Relaxed structures from a DFT study of the ligand transfer F* + Hhfac → hfac* + HF, which hands hfac to a top Zr atom (originally bonded to 6 F) on β-ZrF4(100)

They can include metastable forms and reference structures, such as a clean host or a free molecule. Learned potentials proposed many of the starting structures, and made any amorphous part.

A slab (C5F134H2O2Zr32), relaxed in r2SCAN+rVV10 with the first 54 atoms held:
175
Lattice="12.5928 0 0 3.1541 12.1914 0 0 0 30" pbc="T T F"
F 8.293 0.229 6.013
F 3.203 1.425 6
F 3.574 6.325 6.014
F 11.076 7.521 6
F 10.513 4.226 6.604
F 6.764 6.041 6.618
F 5.794 10.322 6.604
F 14.638 12.137 6.617
F 1.495 4.386 6.896
F 9.369 10.482 6.896
F 5.878 0.895 7.079
F 13.751 6.991 7.079
F 4.005 3.724 7.285
F 11.879 9.819 7.285
Zr 4.113 1.719 7.613
Zr 2.83 5.574 7.57
Zr 11.987 7.815 7.613
Zr 10.704 11.67 7.57
F 10.845 2.102 8.087
F 6.126 8.197 8.088
F 8.74 5.354 8.188
F 4.021 11.45 8.188
F 11.486 5.972 8.32
F 6.767 12.068 8.32
F 4.787 5.819 8.4
F 12.66 11.915 8.4
Zr 11.532 0.152 8.48
Zr 10.416 4.125 8.471
Zr 6.812 6.248 8.48
Zr 5.697 10.221 8.471
F 7.436 0.999 9.049
F 2.662 2.151 9
F 2.717 7.094 9.049
F 10.536 8.247 9.001
F 0.376 1.393 9.327
F 5.309 2.244 9.284
F 8.855 3.015 9.265
F 12.305 3.808 9.312
F 6.688 4.335 9.289
F 8.249 7.488 9.327
F 13.182 8.34 9.285
F 4.135 9.111 9.265
F 7.586 9.904 9.312
F 14.561 10.431 9.289
F 2.225 4.56 9.396
F 10.1 10.656 9.396
F 10.72 0.757 10.428
Zr 7.088 2.545 10.386
Zr 1.327 2.974 10.4
F 10.132 5.055 10.414
F 6.001 6.853 10.428
Zr 2.369 8.641 10.386
Zr 9.201 9.069 10.4
F 5.413 11.15 10.414
F 6.191 0.955 11.438
F 14.091 7.052 11.443
F 9.717 7.286 11.445
F 1.833 1.198 11.454
F 8.637 1.64 11.498
F 3.102 3.343 11.488
F 8.029 4.049 11.471
F 13.4 4.639 11.548
F 3.923 7.736 11.482
F 10.961 9.448 11.492
F 13.489 9.589 11.539
F 3.312 10.146 11.456
F 8.672 10.742 11.536
F 12.28 2.461 11.562
F 5.625 3.463 11.567
F 7.573 8.548 11.568
Zr 9.387 5.391 12.34
Zr 4.664 11.485 12.344
F 12.21 0.091 12.352
Zr 10.614 1.463 12.369
F 10.289 3.484 12.382
F 7.5 6.19 12.366
Zr 5.882 7.56 12.368
F 5.585 9.583 12.368
F 5.101 5.679 12.753
F 11.389 5.674 12.779
F 6.671 11.787 12.786
F 12.956 11.791 12.768
F 2.705 5.203 13.12
F 12.466 7.881 13.109
F 4.604 1.79 13.211
Zr 4.29 3.82 13.176
Zr 13.404 5.993 13.166
Zr 12.178 9.906 13.161
F 10.56 11.267 13.154
Zr 8.683 12.081 13.155
F 6.932 1.289 13.91
F 1.494 0.638 13.98
F 9.329 1.811 14.005
F 2.624 2.862 14.011
F 9.388 6.754 13.957
F 2.161 7.367 13.995
F 4.564 7.886 13.964
F 14.078 9.74 14.046
F 8.356 10.115 14.004
F 3.913 10.411 13.989
F 11.831 1.848 14.075
F 6.227 3.673 14.072
F 13.096 4.09 14.065
F 8.65 4.333 14.052
F 7.075 7.949 14.079
F 10.55 8.93 14.053
F 4.97 0.142 15.119
Zr 7.803 2.723 15.096
F 4.153 4.595 15.118
F 12.715 6.354 15.102
Zr 8.844 8.403 15.118
Zr 3.1 8.844 15.141
F 12.03 10.684 15.124
Zr 0.981 2.305 15.158
F 2.717 1.484 16.148
F 4.873 9.223 16.126
F 8.217 0.901 16.167
F 6.074 2.186 16.196
F 8.081 6.754 16.185
F 3.477 7.027 16.193
F 10.472 7.593 16.249
F 9.737 10.023 16.223
F 9.499 3.111 16.253
F 12.122 3.129 16.348
F 1.889 3.863 16.307
F 13.936 8.382 16.269
F 15.292 10.481 16.33
F 0.353 0.735 16.382
F 7.339 4.236 16.495
F 7.448 9.134 16.463
Zr 11.214 11.215 17.012
Zr 4.518 1.113 17.065
Zr 3.336 5.135 17.066
F 11.46 5.402 17.118
Zr 12.378 7.253 17.053
F 5.383 5.742 17.22
F 6.778 11.462 17.161
F 13.233 11.667 17.204
F 4.142 3.215 17.373
F 14.071 6.069 17.415
F 11.908 9.303 17.42
F 9.408 12.152 17.48
Zr 10.723 3.602 17.911
Zr 7.308 5.747 17.885
F 11.179 1.555 18.003
Zr 6.004 9.588 17.951
Zr 15.164 11.809 17.984
F 4.507 11.05 18.117
F 9.255 5.244 18.157
F 7.083 7.649 18.464
F 4.631 8.447 18.627
F 4.363 1.137 18.936
F 3.44 5.226 18.936
F 12.153 7.193 18.921
F 14.69 10.253 18.957
F 11.362 11.393 18.958
F 9.361 2.914 19.105
F 12.085 3.826 19.235
F 6.854 4.881 19.492
F 6.888 10.134 19.529
O 0.361 0.663 19.619
H 12.514 12.002 19.779
F 2.067 2.689 19.873
O 10.284 0.133 20.007
C 12.742 1.484 20.537
C 10.367 1.069 20.908
F 8.012 1.14 20.951
C 1.399 2.29 20.951
C 11.533 1.709 21.219
C 9.091 1.386 21.69
F 2.192 1.486 21.674
F 1.09 3.353 21.692
H 11.506 2.478 21.975
F 9.071 2.649 22.099
F 9.047 0.59 22.772

A slab (C5F134H2O2Zr32), relaxed in r2SCAN+rVV10 with the first 54 atoms held:
175
Lattice="12.5928 0 0 3.1541 12.1914 0 0 0 30" pbc="T T F"
F 8.293 0.229 6.013
F 3.203 1.425 6
F 3.574 6.325 6.014
F 11.076 7.521 6
F 10.513 4.226 6.604
F 6.764 6.041 6.618
F 5.794 10.322 6.604
F 14.638 12.137 6.617
F 1.495 4.386 6.896
F 9.369 10.482 6.896
F 5.878 0.895 7.079
F 13.751 6.991 7.079
F 4.005 3.724 7.285
F 11.879 9.819 7.285
Zr 4.113 1.719 7.613
Zr 2.83 5.574 7.57
Zr 11.987 7.815 7.613
Zr 10.704 11.67 7.57
F 10.845 2.102 8.087
F 6.126 8.197 8.088
F 8.74 5.354 8.188
F 4.021 11.45 8.188
F 11.486 5.972 8.32
F 6.767 12.068 8.32
F 4.787 5.819 8.4
F 12.66 11.915 8.4
Zr 11.532 0.152 8.48
Zr 10.416 4.125 8.471
Zr 6.812 6.248 8.48
Zr 5.697 10.221 8.471
F 7.436 0.999 9.049
F 2.662 2.151 9
F 2.717 7.094 9.049
F 10.536 8.247 9.001
F 0.376 1.393 9.327
F 5.309 2.244 9.284
F 8.855 3.015 9.265
F 12.305 3.808 9.312
F 6.688 4.335 9.289
F 8.249 7.488 9.327
F 13.182 8.34 9.285
F 4.135 9.111 9.265
F 7.586 9.904 9.312
F 14.561 10.431 9.289
F 2.225 4.56 9.396
F 10.1 10.656 9.396
F 10.72 0.757 10.428
Zr 7.088 2.545 10.386
Zr 1.327 2.974 10.4
F 10.132 5.055 10.414
F 6.001 6.853 10.428
Zr 2.369 8.641 10.386
Zr 9.201 9.069 10.4
F 5.413 11.15 10.414
F 6.191 0.955 11.438
F 14.091 7.053 11.443
F 9.718 7.287 11.445
F 1.833 1.197 11.455
F 8.637 1.64 11.499
F 3.101 3.343 11.488
F 8.029 4.049 11.471
F 13.399 4.64 11.548
F 3.923 7.736 11.482
F 10.96 9.449 11.493
F 13.488 9.59 11.538
F 3.311 10.147 11.456
F 8.672 10.743 11.536
F 12.28 2.461 11.562
F 5.625 3.463 11.568
F 7.574 8.548 11.568
Zr 9.387 5.391 12.34
Zr 4.663 11.485 12.344
F 12.21 0.091 12.354
Zr 10.614 1.463 12.369
F 10.289 3.484 12.382
F 7.5 6.191 12.365
Zr 5.882 7.56 12.367
F 5.585 9.583 12.367
F 5.101 5.68 12.754
F 11.388 5.674 12.779
F 6.67 11.786 12.788
F 12.956 11.791 12.769
F 2.705 5.203 13.118
F 12.465 7.881 13.108
F 4.604 1.79 13.211
Zr 4.29 3.82 13.176
Zr 13.404 5.994 13.166
Zr 12.178 9.907 13.16
F 10.56 11.268 13.155
Zr 8.683 12.082 13.155
F 6.932 1.291 13.909
F 1.494 0.639 13.98
F 9.329 1.812 14.006
F 2.624 2.862 14.011
F 9.388 6.754 13.957
F 2.16 7.366 13.996
F 4.563 7.886 13.963
F 14.079 9.739 14.045
F 8.356 10.115 14.004
F 3.914 10.411 13.988
F 11.831 1.849 14.075
F 6.226 3.674 14.073
F 13.097 4.092 14.065
F 8.65 4.333 14.053
F 7.074 7.949 14.078
F 10.55 8.93 14.053
F 4.972 0.142 15.12
Zr 7.803 2.723 15.096
F 4.152 4.597 15.118
F 12.713 6.355 15.102
Zr 8.844 8.403 15.117
Zr 3.1 8.844 15.14
F 12.031 10.682 15.124
Zr 0.982 2.305 15.158
F 2.719 1.483 16.148
F 4.873 9.224 16.124
F 8.216 0.9 16.165
F 6.075 2.185 16.198
F 8.081 6.754 16.184
F 3.477 7.029 16.193
F 10.471 7.594 16.25
F 9.736 10.025 16.223
F 9.498 3.109 16.255
F 12.123 3.132 16.347
F 1.891 3.863 16.308
F 13.935 8.383 16.27
F 15.291 10.483 16.325
F 0.353 0.735 16.382
F 7.339 4.235 16.496
F 7.447 9.134 16.461
Zr 11.213 11.215 17.012
Zr 4.518 1.113 17.066
Zr 3.337 5.136 17.066
F 11.459 5.403 17.119
Zr 12.378 7.254 17.052
F 5.384 5.743 17.218
F 6.78 11.462 17.163
F 13.234 11.668 17.2
F 4.143 3.216 17.372
F 14.071 6.068 17.413
F 11.907 9.304 17.422
F 9.409 12.152 17.485
Zr 10.724 3.602 17.912
Zr 7.307 5.748 17.884
Zr 6.003 9.586 17.95
F 11.18 1.557 17.998
Zr 15.163 11.808 17.98
F 4.505 11.045 18.112
F 9.254 5.242 18.157
F 7.088 7.651 18.464
F 4.633 8.44 18.623
F 4.36 1.139 18.937
F 3.442 5.229 18.935
F 12.156 7.195 18.921
F 14.693 10.248 18.949
F 11.372 11.398 18.957
F 9.366 2.915 19.111
F 12.084 3.828 19.237
F 6.853 4.887 19.493
F 6.879 10.134 19.532
O 0.377 0.67 19.6
H 12.533 11.996 19.766
F 2.063 2.72 19.851
O 10.305 0.129 19.993
C 12.761 1.485 20.523
C 10.389 1.057 20.902
C 1.417 2.294 20.932
F 8.035 1.132 20.958
C 11.554 1.7 21.213
F 2.23 1.484 21.624
C 9.117 1.357 21.697
F 1.112 3.34 21.699
H 11.527 2.462 21.976
F 9.101 2.609 22.137
F 9.077 0.534 22.758

A slab (C5F134H2O2Zr32), relaxed in r2SCAN+rVV10 with the first 54 atoms held:
175
Lattice="12.5928 0 0 3.1541 12.1914 0 0 0 30" pbc="T T F"
F 8.293 0.229 6.013
F 3.203 1.425 6
F 3.574 6.325 6.014
F 11.076 7.521 6
F 10.513 4.226 6.604
F 6.764 6.041 6.618
F 5.794 10.322 6.604
F 14.638 12.137 6.617
F 1.495 4.386 6.896
F 9.369 10.482 6.896
F 5.878 0.895 7.079
F 13.751 6.991 7.079
F 4.005 3.724 7.285
F 11.879 9.819 7.285
Zr 4.113 1.719 7.613
Zr 2.83 5.574 7.57
Zr 11.987 7.815 7.613
Zr 10.704 11.67 7.57
F 10.845 2.102 8.087
F 6.126 8.197 8.088
F 8.74 5.354 8.188
F 4.021 11.45 8.188
F 11.486 5.972 8.32
F 6.767 12.068 8.32
F 4.787 5.819 8.4
F 12.66 11.915 8.4
Zr 11.532 0.152 8.48
Zr 10.416 4.125 8.471
Zr 6.812 6.248 8.48
Zr 5.697 10.221 8.471
F 7.436 0.999 9.049
F 2.662 2.151 9
F 2.717 7.094 9.049
F 10.536 8.247 9.001
F 0.376 1.393 9.327
F 5.309 2.244 9.284
F 8.855 3.015 9.265
F 12.305 3.808 9.312
F 6.688 4.335 9.289
F 8.249 7.488 9.327
F 13.182 8.34 9.285
F 4.135 9.111 9.265
F 7.586 9.904 9.312
F 14.561 10.431 9.289
F 2.225 4.56 9.396
F 10.1 10.656 9.396
F 10.72 0.757 10.428
Zr 7.088 2.545 10.386
Zr 1.327 2.974 10.4
F 10.132 5.055 10.414
F 6.001 6.853 10.428
Zr 2.369 8.641 10.386
Zr 9.201 9.069 10.4
F 5.413 11.15 10.414
F 14.083 7.046 11.437
F 9.703 7.287 11.448
F 6.21 0.958 11.451
F 1.833 1.195 11.452
F 8.642 1.645 11.487
F 3.093 3.348 11.498
F 8.029 4.056 11.454
F 13.4 4.64 11.547
F 3.92 7.739 11.486
F 10.965 9.43 11.491
F 3.31 10.155 11.459
F 8.661 10.744 11.532
F 12.282 2.461 11.57
F 5.623 3.473 11.559
F 7.561 8.557 11.561
F 13.501 9.571 11.558
Zr 9.38 5.388 12.341
Zr 4.66 11.489 12.348
F 12.21 0.101 12.368
Zr 10.608 1.464 12.367
F 10.29 3.484 12.394
F 7.493 6.195 12.364
Zr 5.884 7.562 12.367
F 5.571 9.587 12.386
F 12.964 11.78 12.74
F 5.093 5.682 12.756
F 11.39 5.681 12.771
F 6.663 11.782 12.785
F 12.474 7.884 13.142
F 10.561 11.264 13.104
F 4.609 1.785 13.171
Zr 4.3 3.815 13.178
F 2.691 5.185 13.155
Zr 13.403 5.995 13.157
Zr 12.175 9.914 13.171
Zr 8.679 12.075 13.154
F 1.489 0.66 13.979
F 6.907 1.219 13.999
F 9.286 1.77 13.969
F 2.65 2.845 14.034
F 13.066 4.053 14.043
F 8.6 4.329 14.006
F 9.388 6.744 13.96
F 2.177 7.382 13.959
F 4.571 7.889 13.97
F 8.376 10.136 14.029
F 3.894 10.431 14.017
F 11.797 1.856 14.104
F 6.229 3.626 14.066
F 7.09 7.967 14.07
F 10.549 8.93 14.057
F 14.079 9.76 14.086
F 4.852 0.171 15.1
Zr 0.968 2.333 15.146
Zr 7.819 2.707 15.117
F 4.19 4.594 15.116
F 12.753 6.3 15.1
Zr 8.858 8.394 15.127
Zr 3.094 8.832 15.134
F 12.013 10.727 15.097
F 9.622 3.204 16.032
F 4.892 9.244 16.095
F 2.632 1.49 16.214
F 6.06 2.192 16.206
F 1.902 3.925 16.227
F 8.065 6.758 16.188
F 3.497 7.024 16.18
F 10.475 7.536 16.234
F 13.939 8.319 16.239
F 0.284 0.682 16.305
F 8.269 0.955 16.252
F 9.749 9.989 16.254
F 12.197 3.044 16.513
F 7.4 4.215 16.516
F 7.456 9.132 16.46
F 2.695 10.369 16.493
Zr 4.491 1.101 17.028
Zr 3.359 5.136 17.06
F 11.492 5.337 17.128
Zr 12.375 7.209 17.051
Zr 11.22 11.216 17.055
F 6.731 11.434 17.14
F 5.416 5.719 17.176
F 13.276 11.603 17.221
F 4.127 3.201 17.369
F 14.1 6.06 17.449
F 11.937 9.264 17.353
F 9.361 12.155 17.431
Zr 10.601 3.571 17.897
Zr 7.322 5.736 17.899
Zr 5.992 9.554 17.912
Zr 15.192 11.893 17.935
F 11.064 1.508 18.142
F 9.281 5.344 18.189
F 4.483 11.023 18.156
F 8.919 2.888 18.54
F 7.044 7.657 18.451
F 4.573 8.445 18.563
F 4.213 1.068 18.898
F 3.523 5.271 18.925
F 12.168 7.186 18.918
F 11.306 11.298 18.931
F 1.688 3.04 18.956
F 14.671 10.754 19.419
O 0.484 0.779 19.503
F 11.505 3.893 19.521
F 6.819 4.957 19.532
F 6.752 10.14 19.56
C 1.846 2.571 20.211
C 1.445 1.078 20.25
H 3.328 10.743 20.482
F 3.094 2.795 20.597
F 1.029 3.242 21.023
C 2.133 0.252 21.141
O 4.009 10.378 21.102
C 4.993 11.134 21.449
H 3.01 0.669 21.612
F 5.992 9.112 22.161
C 5.894 10.401 22.453
F 7.113 10.933 22.5
F 5.337 10.519 23.672
